Relaxed structures from a DFT study of the aqueous equilibrium [Cu(C2H3N3)(H2O)5]²⁺ ⇌ [Cu(C2H2N3)(H2O)5]⁺ + H⁺; ligand, in any protonation state: 1,2,4-triazole

They can include metastable forms and fragments. Learned potentials proposed many of the starting structures.

A dissolved species (2 C, 1 Cu, 13 H, 3 N and 5 O atoms, charge +2, doublet), relaxed in B3LYP-D4 in a continuum of water:
24
pbc="F F F"
Cu -0.513 -0.69 0.119
C 1.084 2.861 -0.899
N 2.161 2.418 -0.194
C 1.844 1.188 0.262
N 0.627 0.901 -0.153
N 0.143 1.949 -0.884
H 1.032 3.829 -1.393
H 2.489 0.553 0.864
O -1.417 0.122 2.108
O -1.744 -2.279 0.265
O 0.411 -1.762 -1.717
O 0.944 -1.604 1.287
O -2.003 0.288 -0.947
H 3.038 2.917 -0.037
H -2.189 0.683 1.936
H -0.79 0.705 2.566
H -1.3 -3.073 0.611
H -2.488 -2.118 0.87
H 0.704 -1.143 -2.404
H -0.211 -2.354 -2.168
H 0.586 -2.016 2.092
H 1.4 -2.318 0.811
H -2.248 -0.177 -1.764
H -1.559 1.121 -1.231

A dissolved species (2 C, 1 Cu, 11 H, 3 N and 4 O atoms, charge +2, doublet), relaxed in B3LYP-D4 in a continuum of water:
21
pbc="F F F"
Cu 0.384 -0.311 -0.863
C 0.57 0.39 2.066
N 0.137 1.38 2.873
C -0.524 2.269 2.082
N -0.505 1.851 0.84
N 0.185 0.671 0.837
H 1.137 -0.481 2.384
H -0.991 3.182 2.445
O 0.881 -1.057 -2.654
O -1.453 -1.576 -0.618
O -0.414 1.303 -1.792
O 1.589 -1.693 0.017
H 0.281 1.446 3.882
H 0.32 -0.757 -3.39
H 0.88 -2.028 -2.7
H -2.218 -1.081 -0.282
H -1.766 -1.993 -1.437
H -1.188 1.101 -2.344
H -0.735 1.874 -1.053
H 1.101 -2.502 0.25
H 2.328 -1.989 -0.543

A dissolved species (2 C, 1 Cu, 9 H, 3 N and 3 O atoms, charge +2, doublet), relaxed in B3LYP-D4 in a continuum of water:
18
pbc="F F F"
Cu -0.232 -1.087 0.337
C -0.427 2.759 -0.758
N 0.898 2.773 -0.445
C 1.213 1.53 -0.033
N 0.12 0.793 -0.098
N -0.916 1.562 -0.553
H -0.979 3.624 -1.124
H 2.198 1.205 0.294
O 1.701 -1.45 0.671
O -0.681 -2.944 0.842
O -2.168 -0.698 0.1
H 1.534 3.57 -0.504
H 1.921 -2.335 1.01
H 2.29 -1.303 -0.091
H -1.559 -3.262 0.567
H -0.046 -3.632 0.577
H -2.655 -1.308 -0.482
H -2.211 0.202 -0.309

A dissolved species (2 C, 1 Cu, 13 H, 3 N and 5 O atoms, charge +2, doublet), relaxed in B3LYP-D4 in a continuum of water:
24
pbc="F F F"
Cu 0.515 0.446 0.534
C -1.023 -1.712 -2.496
N -2.145 -1.727 -1.726
C -1.854 -1.033 -0.606
N -0.608 -0.615 -0.699
N -0.079 -1.039 -1.885
H -0.943 -2.192 -3.469
H -2.536 -0.855 0.221
O 1.741 1.567 1.68
O 1.305 -1.405 1.711
O 2.071 0.218 -0.816
O -0.227 2.463 -0.353
O -1.024 0.556 1.92
H -0.565 2.369 -1.258
H 1.962 -1.897 1.193
H -0.713 0.448 2.835
H 2.227 1.021 2.322
H 1.646 -0.238 -1.579
H -3.036 -2.176 -1.947
H 0.471 3.134 -0.421
H 2.409 1.062 -1.158
H -1.466 1.422 1.9
H 1.272 2.234 2.211
H 0.6 -2.049 1.886

A dissolved species with 12 outer waters (2 C, 1 Cu, 37 H, 3 N and 17 O atoms, charge +2, doublet), relaxed in B3LYP-D4 in a continuum of water:
60
pbc="F F F"
Cu -0.265 -0.024 -0.232
C -2.241 -1.962 -3.218
N -2.564 -2.798 -2.198
C -2.018 -2.26 -1.089
N -1.391 -1.147 -1.423
N -1.526 -0.957 -2.767
H -2.542 -2.113 -4.253
H -2.073 -2.686 -0.09
O 0.99 0.967 0.937
O 0.793 -2.064 0.61
O 1.167 0.082 -1.752
O -1.077 2.098 -1.038
O -1.702 -0.101 1.232
H -1.301 2.023 -1.996
H 1.162 -2.472 -0.205
H -1.359 -0.431 2.102
H 1.349 0.432 1.685
H 0.753 0.341 -2.592
H -3.124 -3.681 -2.258
H -0.344 2.756 -1.002
H 1.863 0.775 -1.563
H -2.03 0.817 1.395
H 0.673 1.827 1.315
H 0.113 -2.679 0.97
O 4.173 1.664 1.183
H 3.633 2.108 1.884
H 4.138 0.721 1.406
O 1.027 3.869 -0.793
H 1.117 4.659 -1.347
H 1.803 3.291 -0.995
O 1.849 -0.863 2.731
H 1.69 -1.48 1.972
H 2.743 -1.034 3.063
O -1.545 1.653 -3.711
H -1.461 0.686 -3.51
H -0.758 1.875 -4.233
O -2.345 2.55 1.273
H -2.085 2.512 0.317
H -3.232 2.938 1.306
O 2.971 1.991 -1.214
H 3.666 2.134 -1.873
H 3.437 1.86 -0.342
O 1.748 -2.653 -1.904
H 2.686 -2.869 -2.013
H 1.694 -1.677 -1.993
O 0.252 3.426 1.811
H -0.719 3.287 1.788
H 0.488 3.785 0.926
O -0.742 -1.187 3.525
H -1.033 -0.904 4.405
H 0.233 -1.051 3.489
O 2.696 2.976 3.107
H 1.785 3.131 2.777
H 2.586 2.439 3.906
O -1.196 -3.429 1.957
H -0.957 -4.264 2.386
H -1.122 -2.746 2.662
O -4.048 -5.118 -2.44
H -3.592 -5.914 -2.123
H -4.888 -5.107 -1.953

A dissolved species (2 C, 1 Cu, 12 H, 3 N and 5 O atoms, charge +1, doublet), relaxed in B3LYP-D4 in a continuum of water:
23
pbc="F F F"
Cu -0.274 0.358 0.566
C 1.802 -1.502 -2.281
N 0.963 -0.927 -3.176
C 0.136 -0.22 -2.391
N 0.448 -0.356 -1.098
N 1.525 -1.183 -1.021
H 2.626 -2.162 -2.552
H -0.693 0.396 -2.74
O 1.003 2.323 0.546
O -0.996 1.073 2.318
O -1.821 1.392 -0.39
O 1.304 -0.612 1.54
O -1.734 -1.45 0.985
H 0.956 2.745 -0.326
H 1.941 2.104 0.658
H -1.436 0.383 2.843
H -0.302 1.439 2.892
H -2.472 1.712 0.257
H -2.331 0.861 -1.024
H 1.683 -1.084 0.745
H 1.001 -1.303 2.151
H -1.238 -2.2 1.351
H -2.09 -1.786 0.147

A dissolved species (2 C, 1 Cu, 10 H, 3 N and 4 O atoms, charge +1, doublet), relaxed in B3LYP-D4 in a continuum of water:
20
pbc="F F F"
Cu 0.637 0.334 0.403
C -2.96 0.409 -1.305
N -2.325 0.352 -2.5
C -1.033 0.33 -2.147
N -0.884 0.371 -0.817
N -2.13 0.421 -0.268
H -4.044 0.445 -1.188
H -0.192 0.287 -2.839
O 2.015 0.582 -1.092
O -0.707 0.64 1.909
O 2.122 0.677 1.723
O 0.856 -1.914 0.581
H 2.942 0.524 -0.805
H 1.934 -0.05 -1.826
H -1.558 0.545 1.388
H -0.703 -0.069 2.574
H 1.863 0.551 2.652
H 2.921 0.137 1.598
H 1.247 -2.2 1.422
H 0.001 -2.372 0.537

A dissolved species (2 C, 1 Cu, 8 H, 3 N and 3 O atoms, charge +1, doublet), relaxed in B3LYP-D4 in a continuum of water:
17
pbc="F F F"
Cu 0.105 -1.145 -0.623
C -0.406 2.17 1.629
N 0.543 2.709 0.815
C 0.887 1.746 -0.065
N 0.175 0.669 0.202
N -0.641 0.932 1.27
H -0.884 2.703 2.447
H 1.631 1.857 -0.851
O -0.984 -1.706 0.992
O 1.097 -0.815 -2.18
O 0.017 -3.094 -1.208
H 0.925 3.655 0.86
H -1.241 -0.863 1.436
H -1.801 -2.197 0.805
H 1.229 0.127 -2.351
H -0.808 -3.569 -1.009
H 0.154 -3.179 -2.167

A dissolved species (2 C, 1 Cu, 12 H, 3 N and 5 O atoms, charge +1, doublet), relaxed in B3LYP-D4 in a continuum of water:
23
pbc="F F F"
Cu -0.403 -0.489 0.193
C 1.587 2.653 -1.238
N 2.526 1.777 -1.666
C 2.034 0.596 -1.261
N 0.866 0.743 -0.625
N 0.572 2.071 -0.607
H 1.642 3.732 -1.388
H 2.505 -0.373 -1.418
O 0.655 -0.4 2.292
O 0.779 -2.17 -0.211
O -1.488 -0.872 -1.847
O -1.795 -1.703 1.021
O -1.609 1.179 0.581
H 0.046 -0.383 3.047
H 1.176 0.414 2.379
H 0.264 -2.899 -0.595
H 1.172 -2.532 0.6
H -1.406 -0.095 -2.423
H -2.444 -0.999 -1.743
H -2.54 -1.216 1.413
H -1.448 -2.266 1.734
H -0.985 1.877 0.232
H -1.705 1.355 1.531

A dissolved species (2 C, 1 Cu, 8 H, 3 N and 3 O atoms, charge +1, doublet), relaxed in B3LYP-D4 in a continuum of water:
17
pbc="F F F"
Cu 0.501 0.535 1.204
C -1.711 -0.625 -1.962
N -0.537 -1.135 -2.423
C 0.395 -0.867 -1.485
N -0.19 -0.221 -0.495
N -1.519 -0.066 -0.793
H -2.656 -0.682 -2.498
H 1.445 -1.141 -1.55
O 2.398 -0.142 0.799
O -1.424 1.054 1.634
O 1.206 1.332 2.736
H -0.385 -1.626 -3.306
H 2.964 0.085 1.557
H 2.48 -1.106 0.692
H -1.921 0.858 0.804
H -1.55 1.998 1.829
H 0.505 1.75 3.256

A dissolved species (2 C, 1 Cu, 8 H, 3 N and 3 O atoms, charge +1, doublet), relaxed in B3LYP-D4 in a continuum of water:
17
pbc="F F F"
Cu -0.401 -0.837 0.165
C 0.628 2.812 -1.004
N 1.241 2.955 0.197
C 1.011 1.778 0.791
N 0.299 0.961 0
N 0.051 1.628 -1.161
H 0.604 3.583 -1.775
H 1.346 1.496 1.788
O -1.33 -0.526 -1.581
O -1.251 -2.63 0.271
O 0.435 -1.147 1.963
H -0.936 0.36 -1.844
H -1.11 -1.166 -2.28
H -0.724 -3.349 0.662
H -1.604 -2.978 -0.567
H 0.37 -2.046 2.327
H 1.371 -0.896 2.047

A dissolved species (2 C, 1 Cu, 10 H, 3 N and 4 O atoms, charge +1, doublet), relaxed in B3LYP-D4 in a continuum of water:
20
pbc="F F F"
Cu -0.836 0.727 -0.02
C 0.182 -1.967 0.984
N 1.349 -2.509 1.394
C 2.28 -1.518 1.331
N 1.718 -0.415 0.9
N 0.397 -0.703 0.685
H -0.767 -2.493 0.916
H 3.327 -1.644 1.6
O 0.764 2.006 0.203
O -1.981 2.417 -0.3
O -0.296 0.588 -2.304
O -2.333 -0.435 0.078
H 1.5 -3.474 1.693
H 1.511 1.404 0.437
H 1.023 2.453 -0.619
H -1.525 3.118 -0.796
H -2.815 2.266 -0.777
H 0.563 0.155 -2.428
H -0.929 0.002 -2.749
H -3.13 0.023 -0.228

A dissolved species with 12 outer waters (2 C, 1 Cu, 36 H, 3 N and 17 O atoms, charge +1, doublet), relaxed in B3LYP-D4 in a continuum of water:
59
pbc="F F F"
Cu 0.358 -0.577 0.48
C 2.428 2.562 -0.957
N 2.984 1.66 -1.797
C 2.458 0.495 -1.38
N 1.638 0.672 -0.346
N 1.61 2.007 -0.069
H 2.628 3.633 -0.988
H 2.658 -0.477 -1.825
O 1.304 -0.369 2.694
O 1.599 -2.163 0.083
O -0.767 -0.835 -1.709
O -1.061 -1.85 1.077
O -0.847 1.073 0.829
H 0.63 -0.464 3.403
H 1.624 0.56 2.769
H 1.162 -2.77 -0.567
H 1.757 -2.665 0.923
H -0.542 -0.051 -2.268
H -1.72 -0.76 -1.547
H -1.982 -1.49 1.127
H -0.906 -2.355 1.917
H -0.238 1.837 0.774
H -1.3 1.092 1.711
O -3.283 1.169 -0.607
H -3.224 1.133 -1.591
H -2.36 1.246 -0.288
O 1.403 1.233 -5.299
H 2.314 1.521 -5.028
H 1.154 1.825 -6.025
O 3.877 1.91 -4.359
H 3.634 1.876 -3.385
H 4.135 2.829 -4.528
O -0.714 -0.736 4.577
H -0.66 -0.464 5.504
H -1.396 -0.16 4.149
O 2.059 2.294 2.688
H 1.836 2.357 1.727
H 1.396 2.84 3.138
O -2.365 0.769 3.044
H -2.899 1.504 3.383
H -2.979 0.202 2.517
O -3.031 1.221 -3.367
H -2.049 1.307 -3.411
H -3.226 0.375 -3.798
O 0.281 -3.34 -1.967
H -0.397 -4 -1.756
H -0.199 -2.478 -2.007
O 2.068 -3.032 2.607
H 1.186 -3.31 2.933
H 2.051 -2.062 2.764
O -0.621 -3.167 3.396
H -0.725 -2.385 3.993
H -1.266 -3.827 3.691
O -0.287 1.405 -3.196
H 0.341 1.368 -3.968
H 0.021 2.136 -2.638
O -3.565 -0.803 1.185
H -3.627 -0.165 0.426
H -4.36 -1.355 1.163
